Relaxed structures: amorphous Ni66B26P8

A learned potential made each cell by melting and quenching, and DFT then relaxed it at 0 K.

A cell of the glass, with its volume free (26 B, 66 Ni and 8 P atoms), relaxed in r2SCAN:
100
Lattice="9.802 0 0 0 9.802 0 0 0 9.802" pbc="T T T"
Ni 2.998 3.596 0.004
Ni 0.471 4.101 0.145
P 9.233 2.205 0.352
Ni 5.679 7.047 0.415
Ni 7.78 3.882 0.507
Ni 0.34 7.595 0.587
B 5.436 0.982 0.68
Ni 2.069 5.835 0.739
Ni 9.356 0.121 0.896
Ni 4.496 9.094 0.894
Ni 3.491 1.519 1.348
B 1.763 2.617 1.321
Ni 5.738 2.838 1.42
Ni 6.87 9.388 1.389
P 6.494 5.262 1.52
Ni 2.152 8.822 1.554
B 1.646 4.308 1.873
Ni 4.157 4.7 2.027
Ni 7.673 7.144 1.995
Ni 3.721 7.045 2.078
Ni 9.798 5.637 2.176
Ni 0.005 3.102 2.335
B 1.495 7.091 2.298
B 5.668 7.995 2.289
Ni 7.865 1.714 2.382
Ni 1.211 0.99 2.508
B 8.34 9.597 2.661
Ni 5.259 0.67 2.846
Ni 0.004 8.359 2.983
P 4.494 2.817 3.095
Ni 7.756 4.392 3.147
P 3.15 9.767 3.214
Ni 2.368 3.023 3.256
Ni 2.191 5.501 3.444
Ni 5.877 6.098 3.431
B 0.533 6.617 3.849
Ni 6.994 8.585 3.831
B 3.94 6.234 3.883
Ni 4.582 8.161 4.02
B 0.714 2.114 4.134
B 8.642 2.714 4.088
Ni 6.412 2.746 4.207
Ni 2.179 7.878 4.236
Ni 9.096 0.629 4.271
Ni 0.43 4.154 4.392
Ni 8.426 6.365 4.363
Ni 4.426 4.384 4.687
P 6.325 0.628 4.766
Ni 1.847 0.529 4.896
Ni 4.194 1.548 4.864
B 6.46 4.776 4.99
Ni 0.064 8.353 5.446
Ni 8.179 3.968 5.644
B 5.547 8.74 5.581
Ni 2.403 2.896 5.766
Ni 0.808 6.11 5.753
Ni 3.4 6.284 5.815
Ni 6.19 6.816 5.802
Ni 7.707 1.546 6.102
Ni 0.205 2.087 6.07
B 9.29 0.231 6.313
B 0.389 4.094 6.336
B 2.138 4.755 6.324
Ni 7.559 8.903 6.276
B 5.252 5.156 6.421
B 1.841 7.724 6.45
P 8.408 6.78 6.453
Ni 3.609 8.687 6.53
B 3.043 0.91 6.587
Ni 5.91 3.169 6.639
Ni 5.36 0.644 6.784
B 4.114 2.307 6.786
B 5.608 8.331 7.24
Ni 1.328 9.697 7.167
Ni 3.777 4.23 7.427
Ni 6.886 5.097 7.632
Ni 9.326 5.22 7.699
B 6.862 1.602 7.851
Ni 1.386 3.504 7.879
Ni 4.746 6.51 7.92
Ni 0.16 7.633 7.897
Ni 2.049 5.972 7.965
B 2.915 2.263 8.121
Ni 8.555 2.94 8.066
Ni 7.147 7.389 8.128
Ni 8.717 0.31 8.219
Ni 3.382 0.28 8.599
B 6.662 3.348 8.621
B 4.663 8.411 8.718
Ni 4.954 2.207 8.822
Ni 6.241 9.55 8.822
B 0.492 5.987 9.241
B 3.613 5.564 9.293
Ni 3.029 7.673 9.331
P 1.361 9.183 9.279
Ni 1.429 1.553 9.465
Ni 5.37 4.623 9.554
Ni 7.198 1.648 9.762
Ni 8.363 6.063 9.759
P 8.095 8.289 9.794

A cell of the glass, with its volume free (26 B, 66 Ni and 8 P atoms), relaxed in r2SCAN:
100
Lattice="9.8173 0 0 0 9.8173 0 0 0 9.8173" pbc="T T T"
Ni 3.618 7.551 0.057
B 0.377 0.405 0.241
Ni 9.587 2.351 0.23
Ni 2.367 9.657 0.242
Ni 5.973 3.42 0.304
B 8.073 3.635 0.335
Ni 1.846 3.817 0.361
B 7.372 1.923 0.469
Ni 6.422 0.089 0.721
B 8.437 8.934 0.941
Ni 3.955 4.649 1.034
Ni 1.553 6.305 1.084
B 6.968 6.321 1.129
B 4.346 9.241 1.056
Ni 9.543 4.587 1.428
Ni 8.906 6.957 1.44
Ni 5.642 7.688 1.603
Ni 1.309 1.477 1.781
Ni 8.454 0.919 1.913
Ni 0.403 9.017 1.857
P 3.824 6.551 2.045
B 6.488 1.543 2.078
P 3.246 2.964 2.079
Ni 3.632 0.884 2.173
Ni 7.64 3.23 2.24
B 9.62 2.679 2.35
Ni 2.676 8.387 2.408
Ni 5.757 5.366 2.465
B 0.84 7.338 2.762
Ni 5.263 2.89 2.861
P 7.816 5.443 2.884
Ni 7.788 8.56 2.902
Ni 5.497 9.652 2.899
Ni 1.495 3.564 3.003
B 0.9 5.57 2.967
Ni 3.502 5.039 3.609
B 3.628 9.494 3.795
Ni 4.41 7.549 3.907
Ni 2.066 0.885 4.003
Ni 7.013 1.373 4.029
Ni 9.567 1.537 4.044
Ni 9.264 4.132 3.954
Ni 9.134 6.665 4.06
Ni 0.318 8.898 4.191
B 8.375 9.71 4.427
B 1.432 4.826 4.511
Ni 1.787 6.796 4.474
Ni 3.514 2.757 4.619
Ni 6.878 3.967 4.573
Ni 6.683 6.569 4.568
P 6.395 8.922 4.692
B 5.478 2.529 4.845
Ni 4.805 0.625 5.223
P 4.691 5.993 5.417
Ni 2.743 8.826 5.444
Ni 1.143 3.075 5.515
B 1.032 0.252 5.636
P 8.58 2.745 5.58
B 8.236 6.229 5.873
Ni 8.035 8.197 5.867
Ni 2.762 4.998 6.001
Ni 0.356 5.542 6.124
Ni 5.036 3.985 6.212
Ni 5.021 8.147 6.229
Ni 8.894 0.601 6.274
Ni 2.544 1.241 6.38
Ni 6.7 2.055 6.392
B 2.165 7.019 6.519
B 3.215 3.147 6.627
Ni 0.585 8.27 6.561
Ni 8.03 4.479 6.785
B 3.974 9.792 6.945
B 0.055 3.683 7.007
Ni 6.417 6.266 7.065
Ni 4.6 1.86 7.529
Ni 6.649 9.547 7.521
Ni 3.85 6.43 7.612
Ni 8.837 6.762 7.738
B 8.717 8.811 7.685
Ni 1.704 2.946 7.915
Ni 2.667 8.577 7.856
Ni 0.839 0.497 8.04
P 6.127 4.302 8.097
B 2.86 0.86 8.343
Ni 1.507 6.308 8.314
Ni 7.707 2.713 8.434
Ni 3.911 4.107 8.408
P 5.39 7.827 8.401
B 6.327 1.271 8.802
Ni 9.738 4.388 8.753
Ni 4.647 9.792 8.969
Ni 8.371 0.376 9.102
Ni 0.126 8.268 9.293
Ni 7.754 5.375 9.412
B 2.955 5.543 9.371
B 1.646 1.725 9.539
Ni 5.489 5.959 9.545
Ni 7.355 7.816 9.458
B 9.728 6.232 9.554
Ni 3.64 2.105 9.815

A cell of the glass, with its volume free (26 B, 66 Ni and 8 P atoms), relaxed in r2SCAN:
100
Lattice="9.8179 0 0 0 9.8179 0 0 0 9.8179" pbc="T T T"
B 6.889 2.324 0.244
Ni 1.378 7.8 0.233
B 2.065 9.645 0.193
Ni 5.107 1.057 0.408
Ni 0.104 0.303 0.577
Ni 4.623 3.822 0.63
Ni 3.907 8.698 0.674
P 8.693 8.465 0.832
Ni 8.748 2.364 1.09
Ni 5.486 6.277 1.185
Ni 2.152 3.755 1.351
B 7.258 5.529 1.433
Ni 6.563 8.57 1.543
Ni 9.068 4.756 1.569
P 0.673 6.389 1.725
B 3.583 5.216 1.777
Ni 6.906 1.126 1.958
B 5.144 2.155 2.141
Ni 6.709 3.546 2.058
Ni 2.786 7.111 2.155
Ni 3.157 1.681 2.265
Ni 1.707 9.513 2.274
Ni 8.467 6.99 2.388
B 4.764 7.898 2.405
B 0.015 1.101 2.453
Ni 4.89 0.087 2.795
Ni 0.345 3.066 2.919
Ni 4.126 3.728 3.013
Ni 8.636 9.301 3.01
Ni 1.817 5.128 3.195
B 8.254 3.82 3.288
B 2.266 3.107 3.417
Ni 6.976 5.541 3.447
Ni 4.539 6.121 3.361
B 6.748 0.281 3.77
B 3.163 0.387 3.831
Ni 8.317 1.753 3.775
Ni 0.808 7.397 3.77
Ni 6.295 8.009 3.869
Ni 1.294 1.245 4.111
Ni 5.79 2.146 4.068
B 2.753 6.566 4.232
Ni 3.728 8.28 4.214
B 1.845 9.045 4.202
Ni 9.28 5.327 4.307
B 8.683 7.717 4.392
P 5.411 4.568 4.568
B 9.152 3.361 4.748
Ni 3.397 2.175 5.005
B 1.322 5.772 5.081
Ni 5.191 0.08 5.249
Ni 1.222 3.533 5.177
Ni 7.274 3.707 5.204
Ni 3.274 4.811 5.169
Ni 0.239 9.244 5.335
Ni 7.682 9.377 5.381
Ni 4.95 6.575 5.697
Ni 7.442 6.785 5.652
Ni 2.667 9.765 5.909
Ni 9.364 1.823 5.983
B 6.007 8.197 5.955
Ni 9.804 6.987 6.132
Ni 2.498 7.258 6.139
B 1.603 1.731 6.179
B 4.87 1.603 6.41
Ni 5.006 3.531 6.38
B 4.21 8.413 6.416
Ni 6.844 1.644 6.498
B 2.763 3.646 6.761
Ni 8.821 4.479 6.881
Ni 1.412 5.164 6.958
B 1.121 8.484 6.979
B 7.049 3.489 7.278
P 8.496 0.399 7.455
Ni 3.228 1.832 7.514
Ni 3.862 5.35 7.503
Ni 6.413 5.343 7.456
Ni 0.876 2.965 7.634
Ni 7.107 8.485 7.59
Ni 0.872 0.484 7.686
P 8.335 6.436 7.698
Ni 4.896 0.079 7.751
Ni 4.975 7.358 8.052
Ni 2.766 8.705 8.172
P 2.057 6.616 8.334
Ni 8.324 2.462 8.438
Ni 9.395 8.272 8.447
Ni 5.639 2.573 8.487
Ni 2.711 3.893 8.842
B 5.172 5.275 9.056
B 3.408 0.582 9.21
Ni 0.156 5.672 9.159
P 5.84 8.742 9.403
Ni 7.514 0.369 9.503
B 3.752 2.339 9.457
Ni 6.969 4.376 9.607
P 0.342 3.509 9.707
Ni 7.491 6.883 9.67
Ni 1.836 1.802 9.754
Ni 3.478 6.066 9.802

A cell of the glass, with its volume free (26 B, 66 Ni and 8 P atoms), relaxed in r2SCAN:
100
Lattice="9.821 0 0 0 9.821 0 0 0 9.821" pbc="T T T"
B 0.667 7.076 0.034
Ni 1.524 8.862 0.043
B 6.776 3.753 0.209
Ni 0.66 3.526 0.401
P 9.657 0.62 0.526
B 2.362 4.653 0.516
Ni 9.144 5.811 0.647
Ni 2.613 6.8 0.753
Ni 6.302 8.085 0.808
Ni 3.898 8.949 1.016
Ni 2.878 2.854 1.134
Ni 6.384 5.527 1.235
B 4.766 6.957 1.366
Ni 6.261 2.356 1.464
Ni 8.181 3.943 1.503
P 5.816 0.219 1.626
Ni 1.698 0.886 1.866
Ni 3.94 5.141 1.882
Ni 8.244 9.399 1.86
Ni 0.373 7.493 1.955
B 4.561 3.245 2.099
Ni 9.249 1.87 2.206
B 1.229 2.999 2.297
Ni 1.469 5.165 2.317
Ni 7.858 7.078 2.429
P 2.178 8.64 2.351
Ni 4.149 1.306 2.603
B 9.288 5.782 2.791
B 5.942 6.444 2.921
B 7.641 2.909 2.982
Ni 3.917 7.291 3.134
Ni 6.018 8.541 3.316
Ni 7.073 0.993 3.42
Ni 9.612 3.93 3.426
Ni 3.064 3.521 3.515
Ni 0.294 9.426 3.577
Ni 7.379 4.997 3.71
B 2.94 5.557 3.711
Ni 5.738 2.917 3.755
Ni 1.209 2.014 4.006
Ni 1.706 7.239 4.06
P 8.069 8.906 4.071
Ni 4.931 5.105 4.176
Ni 2.69 9.526 4.423
B 5.478 6.963 4.578
Ni 9.14 7.027 4.594
B 4.559 8.51 4.725
P 3.235 1.773 4.826
Ni 5.078 0.644 4.931
Ni 8.056 2.838 4.874
Ni 1.396 4.971 4.905
B 0.151 3.333 5.276
B 6.388 4.03 5.319
B 0.796 8.618 5.367
B 6.388 2.062 5.604
Ni 3.664 6.569 5.633
Ni 6.507 8.324 5.741
Ni 7.783 0.607 5.788
Ni 0.397 0.736 5.789
B 2.472 8.121 5.852
Ni 4.603 3.035 5.976
Ni 8.67 4.85 6.131
Ni 6.306 5.878 6.105
Ni 1.9 2.941 6.161
B 8.081 6.738 6.327
Ni 1.142 6.827 6.503
Ni 4.084 8.936 6.556
Ni 9.104 8.43 6.727
P 2.442 5.003 6.834
Ni 9.355 2.629 7.027
Ni 6.739 3.352 7.188
Ni 5.794 1.117 7.334
Ni 3.327 1.335 7.323
B 5.041 7.156 7.317
B 1.247 1.527 7.426
Ni 1.711 9.251 7.361
Ni 4.524 4.984 7.488
P 7.408 9.501 7.71
B 4.685 2.77 8.027
Ni 6.977 7.415 7.952
Ni 9.116 6.406 8.054
Ni 3.117 7.332 8.132
Ni 9.432 0.571 8.245
B 0.69 7.823 8.247
P 9.343 4.303 8.378
Ni 2.799 3.494 8.475
Ni 5.132 8.886 8.635
Ni 7.24 5.072 8.742
Ni 1.403 5.526 8.785
B 3.254 9.59 8.799
B 6.165 2.356 9.034
B 3.472 5.434 9.223
Ni 1.859 1.299 9.257
Ni 8.238 2.637 9.254
Ni 5.132 6.474 9.282
Ni 7.017 0.567 9.617
Ni 4.433 1.318 9.638
Ni 8.834 8.314 9.57
Ni 4.851 3.89 9.776
B 7.514 6.749 9.818

A cell of the glass, with its volume free (26 B, 66 Ni and 8 P atoms), relaxed in r2SCAN:
100
Lattice="9.8407 0 0 0 9.8407 0 0 0 9.8407" pbc="T T T"
B 8.463 2.057 0.197
Ni 6.896 7.562 0.249
B 4.72 7.945 0.195
Ni 3.442 1.524 0.389
Ni 6.733 5.147 0.535
Ni 0.674 5.594 0.503
Ni 2.49 7.354 0.476
Ni 0.58 1.459 0.627
B 2.165 9.759 0.61
Ni 3.023 4.82 0.922
Ni 8.006 0.224 0.998
B 8.598 5.853 1.091
Ni 8.947 3.827 1.163
Ni 6.658 2.784 1.434
B 4.966 4.747 1.376
P 2.04 2.917 1.571
Ni 3.856 9.136 1.558
P 5.247 1.095 1.743
Ni 4.88 6.756 1.823
Ni 0.647 9.112 1.874
B 8.467 1.922 2.041
B 1.945 6.254 2.002
Ni 4.275 3.01 2.209
P 8.4 8.448 2.381
Ni 6.208 8.836 2.444
Ni 7.366 6.571 2.533
Ni 0.026 6.835 2.594
Ni 2.298 0.865 2.685
Ni 0.964 4.649 2.677
Ni 0.305 2.356 2.817
B 8.739 5.112 2.765
Ni 2.38 7.921 3.035
Ni 6.964 1.183 3.239
Ni 5.866 4.635 3.185
Ni 3.407 5.386 3.264
Ni 9.106 0.344 3.516
P 4.455 8.157 3.627
Ni 4.568 0.53 3.746
Ni 8.151 3.392 3.663
Ni 2.384 3.145 3.77
B 6.192 2.814 3.884
B 1.639 6.192 3.92
B 1.101 9.507 3.884
B 7.555 5.416 4.189
B 0.525 3.517 4.432
B 2.961 1.505 4.542
Ni 5.898 6.753 4.524
Ni 7.83 8.332 4.631
Ni 9.567 5.313 4.67
Ni 4.452 2.926 4.771
Ni 0.831 7.747 4.843
Ni 0.956 1.551 4.918
B 7.87 0.558 5.059
P 4.487 5.097 5.15
Ni 2.614 9.501 5.225
Ni 3.302 7.069 5.27
Ni 2.247 4.849 5.437
Ni 6.122 1.45 5.495
Ni 6.559 4.075 5.508
B 4.169 0.99 5.742
Ni 4.933 8.892 5.806
B 9.148 7.618 6.001
Ni 9.512 9.634 5.974
Ni 7.761 6.165 6.151
B 6.542 7.758 6.205
Ni 8.219 2.22 6.351
Ni 0.492 3.631 6.443
Ni 2.655 2.258 6.47
Ni 5.27 6.26 6.835
Ni 7.174 9.558 6.752
Ni 0.296 6.05 6.869
P 0.483 1.564 7.037
B 6.146 2.692 7.021
B 8.682 4.564 7.017
Ni 4.427 3.911 7.095
B 3.685 7.951 7.07
Ni 1.704 8.307 7.134
B 2.259 4.179 7.36
Ni 4.676 1.321 7.633
Ni 2.753 6.143 7.687
Ni 6.849 4.356 7.907
Ni 8.801 7.96 7.893
Ni 5.595 8.149 8.088
Ni 1.987 1.016 8.438
B 3.364 2.625 8.424
Ni 9.102 0.69 8.543
Ni 9.138 3.198 8.501
B 6.579 6.294 8.501
Ni 6.884 1.81 8.641
P 0.854 6.936 8.734
B 3.331 4.531 8.762
Ni 3.427 8.986 8.814
Ni 8.58 5.744 8.874
P 7.387 9.31 8.868
Ni 1.673 3.403 9.213
Ni 4.688 6.052 9.285
Ni 0.782 8.954 9.345
Ni 4.974 3.462 9.514
B 7.458 3.504 9.577
Ni 5.531 0.029 9.78

A cell of the glass, with its volume free (26 B, 66 Ni and 8 P atoms), relaxed in r2SCAN:
100
Lattice="9.8228 0 0 0 9.8228 0 0 0 9.8228" pbc="T T T"
Ni 8.296 6.751 0.021
Ni 5.095 1.297 0.077
Ni 7.363 2.239 0.285
Ni 9.493 0.312 0.414
B 1.827 3.495 0.437
B 0.196 4.888 0.441
Ni 7.275 8.943 0.44
Ni 1.539 8.322 0.767
Ni 2.014 5.58 0.856
Ni 8.063 4.679 1.122
P 3.538 9.614 1.054
Ni 1.801 1.393 1.163
P 4.182 5.331 1.462
P 9.04 8.259 1.506
Ni 5.67 3.712 1.715
B 6.12 1.707 1.762
Ni 6.393 6.845 1.803
Ni 0.131 6.338 1.956
Ni 3.729 7.484 1.958
P 9.528 1.806 2.056
Ni 5.517 9.405 2.081
Ni 7.737 0.643 2.202
Ni 2.903 3.557 2.155
Ni 0.434 3.891 2.208
Ni 4.133 1.564 2.272
B 1.784 7.446 2.675
Ni 7.793 3.061 2.863
B 6.866 4.951 2.859
Ni 2.397 9.312 2.948
Ni 0.008 9.613 3.082
B 8.648 5.258 3.185
Ni 2.402 5.711 3.292
Ni 4.954 5.787 3.516
Ni 8.464 7.367 3.459
P 5.443 7.912 3.604
Ni 6.093 1.484 3.695
B 1.644 3.644 3.901
Ni 2.351 1.694 3.987
B 4.295 2.128 4.184
Ni 9.788 2.415 4.172
Ni 5.816 3.708 4.211
B 0.074 4.444 4.151
Ni 7.116 9.219 4.221
Ni 4.39 0.091 4.53
Ni 3.429 7.633 4.582
Ni 0.897 7.725 4.645
Ni 3.421 3.791 4.678
Ni 7.272 5.467 4.797
B 9.334 5.932 4.774
B 9.033 8.92 4.791
B 2.414 9.471 4.993
B 3.423 5.714 5.089
Ni 7.573 2.26 5.309
Ni 0.624 0.423 5.429
Ni 1.48 5.197 5.404
B 6.297 0.6 5.598
Ni 8.299 7.353 5.891
Ni 5.198 2.223 5.999
Ni 5.602 8.483 6.028
Ni 1.357 2.895 6.082
B 6.671 3.816 6.092
Ni 9.027 4.171 6.069
Ni 5.113 5.208 6.064
B 9.353 2.067 6.179
B 6.449 6.729 6.177
B 3.652 8.96 6.188
Ni 8.14 0.159 6.367
Ni 2.96 1.12 6.353
B 9.771 8.661 6.5
Ni 3.093 6.419 6.97
Ni 0.499 6.604 6.959
Ni 1.891 8.723 7.047
Ni 3.403 3.787 7.073
Ni 7.192 5.335 7.358
Ni 5.928 0.551 7.639
Ni 7.992 2.614 7.732
B 0.204 3.136 7.675
B 4.013 8.299 7.741
Ni 0.07 0.969 7.838
Ni 5.373 6.894 7.817
B 8.647 6.689 7.907
P 4.172 1.99 8.026
Ni 5.731 3.509 8.045
Ni 7.338 8.201 7.97
B 4.45 5.148 8.069
Ni 1.573 4.625 8.42
Ni 2.006 2.227 8.581
Ni 9.065 4.801 8.552
Ni 9.784 8.356 8.555
Ni 3.212 0.122 8.727
P 7.861 0.546 8.684
P 1.68 6.872 8.762
B 1.336 0.25 9.179
B 7.337 4.016 9.162
Ni 3.708 6.526 9.399
Ni 5.007 8.604 9.495
Ni 3.724 3.833 9.576
B 6.409 7.248 9.558
Ni 5.887 5.319 9.674
Ni 9.794 2.846 9.781
